Relaxed structures: Cmc21 Bi2GeO5(110) on Cmcm InI(111)

2 cells of Bi2GeO5(110) on 2 of InI(111), with [1-10] along [11-2]; the film is strained by +0.1% and −0.7% in the plane and +0.5% along its normal. The learned potential PET-MAD placed the film on the substrate, for up to three pairs of terminations. DFT then relaxed up to 6 Å on each side of the interface, with the rest of the substrate held and the rest of the film rigid, and the same atoms of each slab alone.

The interface (32 Bi, 16 Ge, 28 I, 28 In and 80 O atoms), relaxed in r2SCAN+rVV10:
184
Lattice="5.0222 6.5365 0 -8.5032 6.5365 0 0 0 56" pbc="T T F"
In -6.552 6.624 6.684
In 0.211 6.624 6.684
I -3.311 7.203 6.717
I 3.452 7.203 6.717
I 1.822 3.262 7.4
I 0.081 9.798 7.4
In -1.49 3.67 7.632
In -3.23 10.206 7.632
In -3.18 5.823 9.675
In 3.583 5.823 9.675
I -6.561 6.407 9.937
I 0.202 6.407 9.937
I -1.416 2.374 10.624
I -3.157 8.91 10.624
In 1.987 3.032 10.731
In 0.246 9.568 10.731
In -6.341 4.93 13.072
In 0.422 4.93 13.072
I -2.96 5.498 13.224
I 3.803 5.498 13.224
I -6.341 8.029 13.901
I 0.422 8.029 13.901
In -1.219 2.061 14.053
In -2.96 8.597 14.053
In -2.86 4.056 16.337
In -4.6 10.593 16.337
I 0.522 4.625 16.489
I -1.219 11.161 16.489
I -2.86 7.155 17.166
I 3.903 7.155 17.166
In -6.241 7.723 17.318
In 0.521 7.723 17.318
In 0.621 3.182 19.602
In -1.119 9.719 19.602
I -2.76 3.751 19.754
I -4.501 10.287 19.754
I -6.142 6.281 20.431
I 0.621 6.281 20.431
In -2.76 6.849 20.583
In 4.003 6.849 20.583
In -2.6 2.422 22.78
In -4.217 8.899 23.049
I -0.949 9.441 22.971
I 0.77 2.951 23.124
I 4.188 5.482 23.638
In -5.999 6.095 23.589
I -2.619 5.46 23.697
In 0.638 6.135 23.856
In 0.973 1.331 26.066
I -2.42 2.173 26.199
I -4.186 8.59 26.395
I -5.824 4.584 26.555
In -0.901 7.099 26.815
In -4.362 11.574 27.102
I 0.974 4.363 27.468
In -2.578 4.944 28.521
Bi 2.646 7.535 28.976
O 0.2 7.761 29.046
O -3.838 10.795 29.199
Bi -1.394 10.641 29.352
O -2.214 3.025 29.654
O -6.611 6.117 29.944
O -4.353 4.661 29.965
O -0.574 1.133 30.257
O -1.332 5.508 30.406
Ge -0.574 7.048 30.432
O -5.909 8.888 30.432
Ge -4.909 10.288 30.453
Bi -4.778 6.863 30.691
Bi -0.215 3.21 30.752
O 2.545 5.157 30.827
O -1.85 8.22 30.908
Bi -3.761 3.372 31.75
O 0.664 7.073 31.736
Bi -8.169 6.428 31.873
O -3.826 10.077 31.893
Ge 1.911 5.936 32.312
Ge -2.321 9.219 32.316
O -1.628 3.482 32.444
O -1.089 10.433 32.417
O -5.892 6.875 32.529
O 0.48 1.929 32.647
O -3.71 5.332 32.618
O 3.237 6.866 32.898
O 1.217 4.772 33.378
Bi -1.71 5.882 33.594
O -2.703 8.126 33.588
Bi -6.03 9.118 33.585
Bi -1.178 2.232 34.191
Bi -5.361 5.522 34.159
O 1.41 9.235 34.237
O -2.775 12.488 34.285
O -1.081 4.344 35.111
O -5.333 7.612 35.111
O 1.073 2.742 35.223
O -3.179 6.01 35.223
O -0.345 6.993 35.276
O -4.597 10.261 35.276
Ge 0.49 8.49 35.499
Ge -3.762 11.758 35.499
Bi 0.877 4.876 35.912
Bi -3.374 8.144 35.912
O 3.499 6.408 36.009
O -0.753 9.676 36.009
O 1.567 8.291 36.925
O -2.684 11.56 36.925
Bi -2.667 4.686 37.033
Bi -6.919 7.954 37.033
Ge 3.023 7.385 37.443
Ge -1.229 10.654 37.443
O -0.729 1.995 37.695
O -0.536 5.03 37.719
O -4.981 5.263 37.695
O -4.787 8.298 37.719
O 1.613 3.433 37.831
O -2.638 6.702 37.831
O 2.514 6.3 38.69
O -1.737 9.568 38.69
Bi -0.635 7.309 38.796
Bi -4.887 10.577 38.796
Bi -0.053 3.681 39.354
O -2.494 4.099 39.443
Bi -4.305 6.949 39.354
O -6.746 7.368 39.443
O 0.015 5.77 40.316
O -4.237 9.039 40.316
O 2.169 4.168 40.427
O -2.083 7.436 40.427
O 0.751 8.419 40.48
O -3.501 11.687 40.48
Ge -3.437 3.38 40.703
Ge -7.689 6.648 40.703
Bi 1.973 6.302 41.116
Bi -2.279 9.57 41.116
O -0.427 1.298 41.214
O -4.679 4.566 41.214
O -2.359 3.181 42.13
O -6.611 6.449 42.13
Bi -1.572 6.112 42.238
Bi -5.823 9.38 42.238
Ge -0.904 2.275 42.647
Ge -5.155 5.543 42.647
O 0.366 3.421 42.9
O 0.56 6.456 42.923
O -3.885 6.689 42.9
O -3.692 9.724 42.923
O 2.709 4.859 43.035
O -1.543 8.128 43.035
O -1.412 1.189 43.894
O -5.664 4.457 43.894
Bi 0.441 8.726 43.936
Bi -3.811 11.995 43.936
Bi 1.066 5.159 44.601
Bi -3.186 8.428 44.601
O -1.269 5.746 44.738
O -5.52 9.014 44.738
O -2.731 3.293 45.102
O -6.983 6.561 45.102
O 1.143 7.245 45.474
O -3.109 10.514 45.474
O 3.346 5.679 45.682
O -0.905 8.947 45.682
Ge -2.237 4.789 45.798
Ge -6.488 8.058 45.798
O 0.574 2.478 46.196
O -3.678 5.746 46.196
Bi 3.002 7.986 46.203
Bi -1.25 11.254 46.203
O -1.33 4.364 47.289
O -5.582 7.632 47.289
Bi -0.544 7.87 47.482
Bi -4.796 11.138 47.482
Ge 0.245 3.564 47.598
O 1.427 4.795 47.611
Ge -4.006 6.833 47.598
O -2.825 8.063 47.611
O 1.482 8.921 47.666
O -2.77 12.189 47.666
O 3.443 6.368 48.728
O -0.808 9.636 48.728
O 0.009 2.449 48.909
O -4.243 5.717 48.909
Bi -3.926 3.635 49.285
Bi -8.177 6.903 49.285

The strained slab of Cmc21 Bi2GeO5(110) alone (32 Bi, 16 Ge and 80 O atoms), relaxed in r2SCAN+rVV10:
128
Lattice="5.0222 6.5365 0 -8.5032 6.5365 0 0 0 33.6" pbc="T T F"
Bi 2.681 7.836 6.606
Bi -1.571 11.103 6.605
O 0.585 7.585 6.964
O -3.666 10.855 6.965
O -2.319 3.262 7.196
O -6.57 6.529 7.194
O -1.055 1.225 8.231
O -5.308 4.492 8.231
O -1.3 5.613 8.291
Ge -0.421 7.076 8.284
O -5.551 8.881 8.29
Ge -4.673 10.344 8.285
Bi -0.526 3.462 8.425
Bi -4.778 6.73 8.424
O 2.65 5.125 8.596
O -1.6 8.394 8.595
Bi -3.99 3.277 9.672
Bi -8.242 6.545 9.673
O 0.724 7.057 9.678
O -3.528 10.325 9.678
Ge 2.004 5.896 10.085
Ge -2.247 9.164 10.085
O -1.665 3.545 10.209
O -5.917 6.815 10.209
O 0.491 1.994 10.398
O -3.759 5.262 10.398
O 3.337 6.728 10.8
O -0.915 9.996 10.8
O 1.284 4.722 11.126
O -2.967 7.99 11.126
Bi -1.769 5.882 11.274
Bi -6.021 9.15 11.274
Bi -1.121 2.305 11.956
Bi -5.372 5.574 11.956
O 1.481 9.249 11.991
O -2.771 12.518 11.991
O -1.079 4.384 12.835
O -5.331 7.652 12.835
O 1.075 2.781 12.947
O -3.177 6.05 12.947
O -0.343 7.033 12.999
O -4.595 10.301 12.999
Ge 0.491 8.53 13.222
Ge -3.76 11.798 13.222
Bi 0.879 4.916 13.635
Bi -3.373 8.184 13.635
O 3.501 6.448 13.733
O -0.751 9.716 13.733
O 1.569 8.331 14.649
O -2.682 11.599 14.649
Bi -2.666 4.726 14.757
Bi -6.917 7.994 14.757
Ge 3.024 7.425 15.166
Ge -1.227 10.693 15.166
O -0.728 2.034 15.419
O -0.534 5.069 15.443
O -4.979 5.303 15.419
O -4.786 8.338 15.443
O 1.615 3.473 15.555
O -2.637 6.741 15.555
O 2.516 6.339 16.413
O -1.736 9.608 16.413
Bi -0.633 7.349 16.52
Bi -4.885 10.617 16.52
Bi -0.051 3.721 17.078
Bi -4.303 6.989 17.078
O -2.493 4.139 17.166
O -6.744 7.407 17.166
O 0.016 5.81 18.039
O -4.235 9.078 18.039
O 2.17 4.207 18.151
O -2.081 7.476 18.151
O 0.752 8.459 18.203
O -3.499 11.727 18.203
Ge -3.435 3.419 18.427
Ge -7.687 6.688 18.427
Bi 1.975 6.342 18.84
Bi -2.277 9.61 18.84
O -0.426 1.337 18.937
O -4.677 4.606 18.937
O -2.357 3.221 19.853
O -6.609 6.489 19.853
Bi -1.57 6.152 19.961
Bi -5.822 9.42 19.961
Ge -0.902 2.315 20.371
Ge -5.154 5.583 20.371
O 0.368 3.461 20.623
O 0.562 6.495 20.647
O -3.884 6.729 20.623
O -3.69 9.764 20.647
O 2.711 4.899 20.759
O -1.541 8.167 20.759
O -1.411 1.229 21.617
O -5.662 4.497 21.617
Bi 0.442 8.766 21.659
Bi -3.809 12.034 21.659
Bi 1.067 5.199 22.324
Bi -3.184 8.467 22.324
O -1.267 5.786 22.462
O -5.519 9.054 22.462
O -2.73 3.333 22.825
O -6.981 6.601 22.825
O 1.145 7.285 23.198
O -3.107 10.553 23.198
O 3.348 5.719 23.405
O -0.903 8.987 23.405
Ge -2.235 4.829 23.521
Ge -6.486 8.097 23.521
O 0.576 2.517 23.92
O -3.676 5.785 23.92
Bi 3.003 8.025 23.926
Bi -1.248 11.294 23.926
O -1.328 4.404 25.012
O -5.58 7.672 25.012
Bi -0.543 7.91 25.206
Bi -4.794 11.178 25.206
Ge 0.247 3.604 25.321
O 1.429 4.834 25.334
Ge -4.004 6.872 25.321
O -2.823 8.102 25.334
O 1.484 8.961 25.389
O -2.768 12.229 25.389
O 3.445 6.408 26.451
O -0.807 9.676 26.451
O 0.011 2.489 26.632
O -4.241 5.757 26.632
Bi -3.924 3.674 27.009
Bi -8.175 6.942 27.009
